Relaxed point defects in Sr7LaMnNb15O48 (P1)

Each is one defect in a periodic cell, named by the atoms that it adds and removes. Nearby atoms may have rearranged, and its site needn't be the most stable one. Unless it was free, the lattice is the bulk crystal's, which may come from another functional.

One O vacancy (LaMnNb15O47Sr7, net moment 5 μB), relaxed in r2SCAN:
71
Lattice="9.475 -0.0218 -0.0026 2.9229 9.0149 0.0066 5.8045 18.011 11.0412" pbc="T T T"
O 6.745 3.415 0.157
O 4.019 1.353 0.271
O 10.083 5.859 0.345
O 3.423 7.844 0.311
Sr 9.22 3.459 0.36
La 5.935 8.004 0.408
O 3.999 4.048 1.367
O 10.369 8.638 1.356
Nb 9.361 7.171 1.548
Mn 5.884 4.61 1.572
Nb 12.391 9.196 1.611
O 4.653 9.875 1.616
Nb 6.029 11.494 1.571
O 5.298 6.448 2.311
O 7.712 7.97 2.32
O 11.535 10.851 2.304
O 4.446 12.559 2.344
O 9.966 6.325 3.103
O 2.989 8.175 3.168
O 6.807 10.832 3.154
O 9.243 12.595 3.224
O 9.296 9.846 3.82
O 5.966 14.478 3.847
Nb 4.384 6.807 3.892
Nb 10.482 11.356 3.851
Nb 13.575 13.523 3.901
Nb 7.395 9.034 3.955
O 5.602 8.515 4.067
O 11.789 13.004 4.063
Sr 7.405 12.545 5.055
Sr 13.629 17.036 5.1
O 11.614 10.401 5.242
O 4.836 12.357 5.215
O 8.367 14.902 5.2
O 11.034 16.826 5.234
O 7.122 10.118 5.75
O 9.745 12.046 5.768
O 13.286 14.627 5.783
O 6.523 16.568 5.79
Sr 4.511 9.937 5.906
Sr 10.715 14.421 5.942
O 6.33 13.974 6.925
O 12.551 18.447 6.947
Nb 13.774 20.152 7.038
O 12.148 12.513 7.113
Nb 4.544 13.441 7.056
Nb 7.604 15.633 7.108
O 8.877 17.033 7.124
Nb 10.757 17.93 7.085
O 8.911 14.314 7.818
O 8.087 20.629 7.843
O 11.379 16.141 7.869
O 15.133 18.801 7.857
O 12.845 20.642 8.62
O 13.644 14.342 8.691
O 6.658 16.13 8.684
O 10.376 18.853 8.675
Nb 12.153 15.472 9.43
Nb 5.836 17.825 9.426
Nb 8.867 20.032 9.43
O 10.28 21.505 9.437
O 13.592 16.986 9.475
Nb 12.015 22.325 9.525
O 7.83 18.416 9.642
O 14 22.984 9.566
Sr 12.201 19.045 10.498
Sr 8.874 23.473 10.58
O 11.452 23.784 10.619
O 14.805 19.117 10.737
O 7.908 21.033 10.731
O 14.092 25.564 10.799
